Relaxed structures: amorphous Sn53Al24Si23 oxide

A learned potential made each cell by melting and quenching, and DFT then relaxed it at 0 K.

A cell of the glass, with its volume free (Al8O64Si8Sn18), relaxed in r2SCAN+rVV10:
98
Lattice="10.7718 0 0 0 10.7718 0 0 0 10.7718" pbc="T T T"
O 1.862 6.064 0.09
Sn 5.521 8.735 0.189
O 9.182 9.852 0.181
Sn 7.595 0.327 0.414
O 7.666 3.803 0.391
Sn 7.746 5.886 0.388
Sn 2.55 4.207 0.618
O 6.054 1.602 0.659
O 0.866 2.958 0.835
Si 9.502 8.441 0.808
Sn 9.618 3.345 0.903
Al 5.948 3.503 0.943
O 9.642 5.352 0.945
O 4.172 10.236 0.883
Al 1.591 1.285 1.001
O 4.097 7.555 1.011
Al 0.375 6.387 1.077
O 9.112 1.436 1.221
Al 2.816 9.12 1.17
O 6.099 5.409 1.474
O 8.209 7.649 1.477
O 1.488 10.369 1.472
O 3.121 2.03 1.56
Al 4.683 1.015 1.723
O 6.65 9.702 1.673
O 10.711 8.05 1.92
Al 4.64 6.173 2.121
O 3.481 4.822 2.263
O 0.892 5.355 2.403
O 5.167 2.972 2.483
O 2.421 8.562 2.887
O 9.955 3.356 2.961
Sn 0.563 9.59 3.118
O 9.196 9.952 3.146
O 7.405 1.941 3.22
Al 3.463 3.19 3.185
Sn 7.528 8.853 3.301
O 4.661 0.596 3.417
O 0.412 0.818 3.43
Sn 9.225 1.378 3.487
Si 0.566 4.191 3.465
O 1.785 3.187 3.619
O 4.593 7.111 3.563
Si 3.381 7.974 4.15
O 6.199 4.976 4.187
Sn 6.161 3.016 4.29
O 7.578 7.255 4.35
O 6.608 10.027 4.521
Si 5.067 10.468 4.693
O 4.189 3.034 4.833
O 0.258 4.82 4.914
O 4.016 9.255 4.871
Si 7.066 5.941 5.146
O 2.365 7.148 5.098
O 0.511 9.414 5.14
O 2.424 0.686 5.384
O 8.444 5.088 5.377
O 9.539 1.499 5.451
Sn 0.528 0.715 5.632
Si 9.915 5.257 5.943
O 6.945 2.696 6.034
O 5.038 0.634 6.062
Sn 3.505 1.952 6.42
O 10.17 6.82 6.38
Sn 1.197 7.941 6.459
O 6.361 6.131 6.595
O 5.899 9.022 6.938
O 1.958 3.055 6.99
O 9.987 4.269 7.264
Si 6.492 2.651 7.549
O 2.688 8.735 7.586
O 0.56 0.799 7.665
O 4.887 3.164 7.698
O 0.135 9.06 7.934
Sn 6.308 7.461 8.045
O 8.179 8.096 8.148
Sn 5.334 10.477 8.068
O 3.493 0.574 8.242
O 1.134 6.621 8.184
O 6.576 1.247 8.303
O 7.494 3.642 8.362
Si 8.997 4.149 8.543
Sn 9.915 7.361 8.48
Sn 1.008 2.527 8.644
O 4.152 5.907 8.581
Sn 1.752 10.191 8.717
Al 4.092 4.197 8.907
O 8.848 5.62 9.204
Sn 2.819 7.237 9.183
O 4.626 8.488 9.164
O 2.403 3.748 9.433
O 9.954 3.148 9.488
O 6.537 10.056 9.824
O 1.43 1.019 10.007
O 6.543 7.074 10.107
O 2.128 8.824 10.272
O 10.231 7.471 10.487
O 4.599 3.915 10.587

A cell of the glass, with its volume free (Al8O64Si8Sn18), relaxed in r2SCAN+rVV10:
98
Lattice="10.6183 0 0 0 10.6183 0 0 0 10.6183" pbc="T T T"
O 6.827 0.926 0.321
O 7.569 8.778 0.252
O 1.709 2.126 0.399
Si 5.352 1.645 0.461
O 9.606 1.542 0.683
Sn 0.605 0.234 0.84
Al 1.244 3.707 1.07
O 9.736 9.283 1.055
O 4.64 2.894 1.485
O 6.463 5.374 1.543
O 2.483 4.828 1.589
Sn 4.533 5.135 1.63
Sn 4.094 9.107 1.742
O 2.19 9.872 1.761
O 4.801 0.618 1.923
O 7.718 3.123 2.141
O 3.843 7.083 2.074
Sn 7.982 9.339 2.246
O 0.372 3.086 2.45
O 8.956 5.377 2.428
Sn 9.211 1.934 2.633
Si 7.506 4.669 2.586
O 0.943 7.293 2.582
O 0.144 0.432 2.799
Si 4.298 1.919 2.841
O 6.002 9.03 2.77
O 8.014 0.422 3.164
O 2.736 1.765 3.243
Sn 2.45 6.195 3.345
Sn 10.055 6.515 3.534
O 4.081 4.875 3.561
O 8.42 7.886 3.552
O 3.576 9.284 3.756
Sn 1.752 10.308 3.779
O 5.214 2.429 4.02
O 6.868 4.782 4.089
O 0.902 5.073 4.113
Sn 1.286 3.033 4.274
O 9.607 2.778 4.454
Al 5.331 4.065 4.571
Sn 5.365 9.31 4.672
O 1.06 8.805 4.915
O 1.19 1.102 5.136
O 2.739 6.754 5.268
O 5.901 7.544 5.3
Al 7.843 7.612 5.315
O 9.515 6.734 5.446
O 4.659 0.26 5.515
Si 8.918 2.688 5.89
O 2.233 3.38 5.943
O 7.788 9.323 5.872
Si 1.872 7.9 6.009
O 7.332 2.705 6.088
O 4.658 4.614 6.082
O 9.566 1.394 6.649
O 7.505 6.319 6.62
O 9.522 3.996 6.684
Al 9.128 5.743 6.847
Al 0.916 1.05 6.86
Sn 5.547 6.212 6.923
O 2.851 8.817 6.961
Si 4.391 0.507 7.092
Al 2.935 4.538 7.072
O 0.855 7.392 7.252
O 0.244 10.063 7.31
Sn 8.816 10.194 7.341
O 4.995 1.948 7.438
O 2.767 0.746 7.47
O 1.317 4.821 7.93
O 3.725 6.019 7.876
O 5.065 9.897 7.884
Sn 6.753 2.564 7.987
O 6.073 4.543 8.224
O 0.829 2.108 8.323
O 7.366 0.622 8.416
Sn 1.516 9.016 8.479
O 9.519 5.664 8.556
O 5.651 7.385 8.576
O 8.183 8.647 8.579
O 3.457 3.559 8.728
Sn 10.288 3.699 8.656
O 8.517 2.793 9.104
Sn 0.746 6.288 9.16
Sn 2.631 1.706 9.302
Si 4.872 4.186 9.279
Sn 6.249 9.177 9.259
Al 4.074 7.052 9.392
O 9.443 10.495 9.52
O 2.344 7.463 9.646
O 10.472 8.082 9.618
O 1.692 10.465 9.792
O 5.746 2.968 9.976
O 4.261 0.928 10.099
Al 8.358 1.239 10.052
Si 9.119 8.946 10.078
O 4.498 5.457 10.248
O 0.395 4.576 10.389
O 4.666 8.581 10.494

A cell of the glass, with its volume free (Al8O64Si8Sn18), relaxed in r2SCAN+rVV10:
98
Lattice="10.8164 0 0 0 10.8164 0 0 0 10.8164" pbc="T T T"
Sn 4.651 0.645 0.062
O 7.287 5.503 0.145
O 0.939 0.78 0.382
O 3.19 2.128 0.375
O 4.766 6.886 0.487
O 0.398 8.654 0.456
O 0.945 3.575 0.608
O 7.901 8.266 0.982
O 3.234 10.056 1.058
Sn 5.891 8.267 1.23
O 1.896 6.638 1.414
Si 6.755 4.985 1.596
Sn 3.716 5.613 1.606
O 9.554 10.374 1.59
O 5.327 1.464 1.748
O 5.271 4.349 1.712
O 9.943 7.052 1.952
O 7.783 3.879 2.131
Al 0.695 7.827 2.132
O 10.192 2.393 2.349
Al 8.266 9.536 2.253
Sn 0.181 0.53 2.409
Al 1.017 3.361 2.397
O 6.586 10.009 2.388
O 2.705 4.091 2.496
O 6.894 6.376 2.507
Sn 3.761 2.329 2.588
O 4.415 8.549 2.63
O 1.479 9.451 2.669
Si 3.137 9.651 2.72
O 1.79 1.764 2.83
Al 8.564 6.82 3.024
O 3.863 0.125 3.427
Sn 9.097 3.594 3.508
O 4.099 6.232 3.525
O 0.23 4.207 3.728
O 8.321 8.443 3.658
Al 5.588 10.554 3.75
O 10.113 0.171 4.153
O 9.048 5.588 4.214
O 0.808 7.465 4.177
Al 4.601 7.814 4.328
O 4.163 3.123 4.453
O 3.069 8.737 4.502
O 5.894 1.218 4.724
O 5.848 9.061 4.797
O 8.288 2.564 4.952
Sn 0.246 5.686 5.049
Sn 3.841 5.055 5.115
Si 1.661 8.468 5.241
Al 7.673 8.93 5.252
O 7.869 10.692 5.377
Si 7.369 1.375 5.484
O 1.991 4.983 5.61
O 1.011 9.865 5.623
Si 10.254 10.317 5.597
O 4.739 6.814 5.805
O 9.454 8.881 5.933
Sn 4.675 2.216 6.237
O 3.205 0.869 6.296
O 7.455 7.402 6.261
O 1.779 7.651 6.634
O 4.845 4.232 6.661
O 10.01 0.534 6.816
O 10.289 5.882 6.816
O 6.685 1.911 6.928
Sn 5.748 7.695 7.346
Sn 9.165 7.349 7.367
O 6.641 9.384 7.835
O 3.986 8.366 7.888
Si 2.696 7.432 7.963
Sn 2.433 1.099 8.079
O 2.803 5.809 8.141
O 3.957 2.511 8.23
O 8.087 4.402 8.468
O 5.75 6.09 8.598
O 10.122 8.563 8.614
Sn 4.255 4.499 8.708
O 0.995 10.536 8.7
Sn 9.804 10.74 8.678
Sn 7.357 2.567 8.803
O 9.054 1.694 9.141
O 1.41 2.432 9.12
O 8.06 6.909 9.069
Si 7.141 5.424 9.336
O 2.037 7.815 9.439
Al 6.802 10.121 9.386
O 3.391 10.764 9.43
O 6.24 1.013 9.574
O 5.967 3.879 9.569
O 8.466 9.886 9.894
O 10.401 6.114 10.021
Sn 1.462 5.933 10.321
Sn 1.84 9.733 10.384
O 3.161 4.893 10.477
Sn 9.43 7.866 10.493
O 5.633 9.621 10.609
Si 1.587 2.262 10.72

A cell of the glass, with its volume free (Al8O64Si8Sn18), relaxed in r2SCAN+rVV10:
98
Lattice="10.8211 0 0 0 10.8211 0 0 0 10.8211" pbc="T T T"
Al 2.514 8.655 0.115
O 6.897 10.775 0.144
Sn 1.567 1.182 0.209
O 5.429 5.539 0.296
O 0.27 5.355 0.368
O 1.365 9.953 0.505
O 2.772 4.434 0.71
Sn 6.548 3.738 0.809
Sn 9.555 6.355 1.043
O 10.626 0.884 1.133
O 8.025 2.499 1.089
O 7.772 5.328 1.104
Al 6.643 6.734 1.318
Al 10.56 9.858 1.292
Sn 3.774 6.143 1.376
O 2.424 7.601 1.617
O 10.644 8.025 1.61
O 2.698 1.613 1.766
O 8.077 7.674 1.871
Sn 9.145 1.499 2.297
O 5.217 3.876 2.281
Sn 3.357 3.288 2.402
O 5.277 7.01 2.447
O 9.303 10.219 2.593
O 10.222 5.627 2.867
O 2.886 5.356 3.031
O 10.306 2.931 3.062
Sn 0.952 7.527 3.16
O 6.51 9.566 3.176
O 1.241 9.507 3.453
Sn 8.306 8.741 3.614
Si 9.767 4.292 3.704
O 7.889 1.433 3.876
O 8.144 4.312 3.955
Sn 5.334 8.298 4.068
O 2.726 3.435 4.327
O 3.393 8.518 4.333
O 10.006 7.742 4.424
O 3.197 0.404 4.453
O 5.233 2.383 4.494
Si 2.417 9.818 4.521
Si 2.74 5.213 4.727
O 1.484 6.404 4.775
O 7.054 7.434 4.808
Sn 6.996 3.036 4.905
O 10.247 0.662 5.231
O 10.442 4.482 5.22
O 4.258 5.738 5.197
Al 8.531 0.577 5.283
Sn 3.587 1.984 5.537
O 8.217 9.703 5.543
Sn 10.405 6.523 6.001
O 5.401 9.094 6.013
O 1.762 9.787 6.05
O 7.835 1.827 6.347
O 6.56 4.581 6.397
O 2.416 4.664 6.357
O 1.784 2.011 6.513
Sn 7.258 8.332 6.709
Sn 0.5 0.51 6.801
Sn 0.658 3.717 6.931
Sn 4.533 4.671 6.882
O 8.41 6.551 6.897
O 4.452 2.741 7.146
O 0.108 8.069 7.188
Al 4.402 8.529 7.319
Si 7.672 5.19 7.533
O 2.931 7.45 7.472
O 0.119 5.47 7.578
O 10.387 2.124 7.686
O 8.728 4.038 7.727
Al 1.749 8.882 7.659
Al 8.626 2.34 7.857
O 3.405 9.799 8.026
O 5.764 7.777 8.11
O 8.269 9.078 8.35
O 0.609 10.169 8.397
O 4.259 5.671 8.535
O 5.38 0.367 8.915
O 6.856 5.475 8.858
Si 2.784 6.557 8.925
Sn 10.24 8.479 9.039
O 7.825 1.481 9.061
O 1.943 5.208 9.223
Si 3.888 10.713 9.345
O 1.538 7.948 9.415
O 2.802 1.073 9.488
Al 5.606 6.536 9.497
Si 6.5 1.117 9.876
O 9.118 7.175 10.057
O 3.639 7.152 10.248
O 0.966 2.94 10.257
O 5.718 2.447 10.411
Sn 7.699 9.103 10.362
Si 1.398 4.444 10.56
O 3.869 9.715 10.592
O 9.599 9.679 10.574
O 6.362 7.724 10.672

A cell of the glass, with its volume free (Al8O64Si8Sn18), relaxed in r2SCAN+rVV10:
98
Lattice="10.7009 0 0 0 10.7009 0 0 0 10.7009" pbc="T T T"
Sn 8.909 7.124 0.288
O 1.493 1.366 0.378
O 5.113 5.246 0.411
O 1.293 4.8 0.506
Al 6.011 1.191 0.609
O 3.647 2.961 0.58
Al 6.017 6.672 0.666
O 7.031 10.316 0.815
O 8.654 2.409 0.974
Sn 3.119 0.599 1.126
Sn 2.805 8.019 1.12
O 4.971 8.096 1.072
Si 4.765 3.939 1.254
O 6.066 2.872 1.388
O 0.824 8.036 1.406
Sn 8.826 0.362 1.46
O 9.072 8.805 1.563
O 9.928 5.943 1.686
O 7.472 6.607 1.675
Al 5.852 9.454 1.802
O 5.069 0.355 2.095
Si 10.58 9.056 2.18
O 10.635 10.685 2.172
Al 7.617 2.899 2.381
O 2.821 6.473 2.414
O 2.811 9.619 2.409
Sn 1.075 5.377 2.453
O 4.388 4.426 2.76
O 7.643 1.201 3.002
O 2.878 1.362 3.137
Sn 8.784 5.977 3.337
O 1.813 3.857 3.41
O 8.07 4.2 3.36
O 6.493 9.281 3.447
O 5.508 6.915 3.64
O 10.607 8.682 3.738
Al 4.009 6.069 3.79
Al 2.817 10.502 3.928
Sn 3.488 3.075 4.121
O 0.046 6.011 4.146
Sn 5.997 0.54 4.227
O 5.359 2.366 4.323
Si 6.537 7.891 4.373
O 8.043 7.347 4.497
O 3.053 7.345 4.872
O 4.261 10.13 4.875
Si 0.031 9.477 5.111
O 1.479 10.327 5.096
O 4.226 4.91 5.183
O 9.634 10.589 5.441
O 7.121 0.158 5.795
O 8.447 2.445 5.766
O 3.124 2.083 5.942
Sn 1.322 6.689 5.918
O 6.04 8.256 5.898
O 1.701 4.782 6.042
Si 8.529 0.897 6.123
O 6.725 4.725 6.131
O 0.154 8.305 6.194
Sn 4.044 8.593 6.298
O 0.373 2.045 6.424
Si 5.194 4.954 6.529
Al 8.007 3.784 6.769
Sn 1.682 0.74 6.942
O 9.572 4.744 6.999
Sn 0.666 3.747 7.331
O 2.617 7.585 7.334
O 5.169 1.244 7.385
Si 3.991 2.326 7.35
O 5.12 6.349 7.378
O 3.051 10.1 7.42
O 4.575 3.799 7.498
O 8.394 6.98 7.536
O 8.864 0.838 7.742
O 0.44 6.438 7.929
Sn 6.578 7.585 8.004
Si 9.558 6.042 8.058
O 0.626 10.134 8.216
O 4.985 8.877 8.253
O 2.709 2.014 8.375
O 7.824 3.61 8.491
O 7.425 9.442 8.451
Sn 5.807 0.005 8.732
O 1.906 4.502 8.803
Sn 2.091 8.828 8.808
Sn 9.381 9.87 8.762
O 10.672 2.882 9.145
Sn 8.749 2.278 9.545
O 6.879 1.417 9.744
O 9.732 5.673 9.685
Al 1.044 5.819 9.664
O 9.935 8.243 9.675
O 7.01 7.111 9.955
O 2.167 7.151 10.02
O 9.458 0.456 10.25
Sn 1.844 3.049 10.2
O 4.644 0.556 10.351
O 2.705 9.592 10.539

A cell of the glass, with its volume free (Al8O64Si8Sn18), relaxed in r2SCAN+rVV10:
98
Lattice="10.6877 0 0 0 10.6877 0 0 0 10.6877" pbc="T T T"
O 9.576 0.263 0.23
Sn 3.563 1.12 0.19
Sn 8.881 4.276 0.218
Al 0.695 10.584 0.293
Al 6.512 2.01 0.565
O 8.312 8.3 0.62
O 10.013 6.206 0.717
O 2.415 10.395 0.945
Sn 1.036 3.129 1.085
O 0.549 8.941 1.078
O 5.3 0.698 1.249
Si 4.183 4.114 1.249
O 1.714 5.08 1.211
O 7.393 5.559 1.166
O 3.139 2.807 1.424
O 5.649 3.379 1.526
O 0.569 1.247 1.589
Al 4.759 8.27 1.681
O 9.789 3.356 1.78
O 3.172 7.567 1.893
Sn 9.887 7.824 1.989
O 7.448 1.779 2.139
Sn 9.333 1.106 2.272
O 6.195 7.686 2.473
O 4.06 5.016 2.572
Sn 2.066 9.165 2.568
O 4.217 9.667 2.689
Al 7.129 6.218 2.774
O 9.068 9.694 2.763
Si 5.171 0.293 2.864
Sn 2.369 5.99 2.978
O 0.916 7.46 3.194
O 8.562 7.101 3.34
Sn 6.092 3.066 3.549
O 4.713 1.638 3.615
O 1.307 10.547 3.708
O 6.445 10.477 3.69
O 6.441 5.069 3.849
Sn 7.515 8.87 3.81
O 1.349 4.534 3.893
O 9.768 1.609 4.114
O 3.586 6.518 4.647
O 7.517 2.891 4.839
O 6.401 7.513 5.144
O 2.797 9.111 5.058
Si 9.047 2.535 5.202
O 4.727 3.686 5.234
Si 1.916 10.526 5.225
Si 0.796 4.432 5.399
O 2.903 1.07 5.507
O 9.984 3.847 5.517
Sn 5.3 5.646 5.452
O 8.21 9.499 5.589
Al 3.417 2.651 5.881
O 0.888 5.886 6.157
O 1.876 3.527 6.251
Sn 3.046 7.591 6.27
O 9.487 7.36 6.448
O 0.808 10.365 6.358
O 8.832 1.721 6.594
Sn 7.563 0.293 6.832
Sn 7.617 7.819 6.764
O 6.958 5.775 6.86
O 4.048 6.014 7.147
Si 0.133 6.921 7.195
O 6.313 9.394 7.217
O 5.874 1.22 7.4
O 1.406 7.977 7.401
O 3.692 2.596 7.709
Al 0.108 0.206 7.822
O 3.814 8.595 7.855
O 0.269 1.905 7.965
O 6.04 3.738 8.07
O 9.106 10.29 8.079
Si 5.216 2.379 8.287
Si 6.703 5.142 8.342
Sn 1.672 3.092 8.383
O 10.466 6.48 8.688
O 2.221 4.927 8.818
O 7.674 8.053 8.842
Al 2.332 8.887 8.891
Sn 5.319 9.505 8.943
Al 3.778 5.877 9.096
O 5.653 6.186 9.098
O 0.935 10.008 9.23
O 7.985 5.351 9.317
O 3.622 10.382 9.42
O 2.572 7.252 9.74
O 6.742 10.669 9.798
O 5.101 2.108 9.894
Sn 8.461 9.728 9.884
O 0.096 3.993 10.049
O 1.922 2.029 10.1
Sn 0.966 5.952 10.176
O 7.751 2.797 10.312
Sn 7.045 6.97 10.448
O 4.153 4.86 10.537
O 5.405 8.276 10.684
